Relaxed crystal structures

CdSc2S4 (Fd-3m), relaxed in r2SCANh:
{"group": "Fd-3m", "origin": 2, "cell": {"a": 10.769}, "sites": [["Cd", "8a", 0.125, 0.125, 0.125], ["Sc", "16d", 0.5, 0.5, 0.5], ["S", "32e", 0.2603, 0.2603, 0.2603]]}
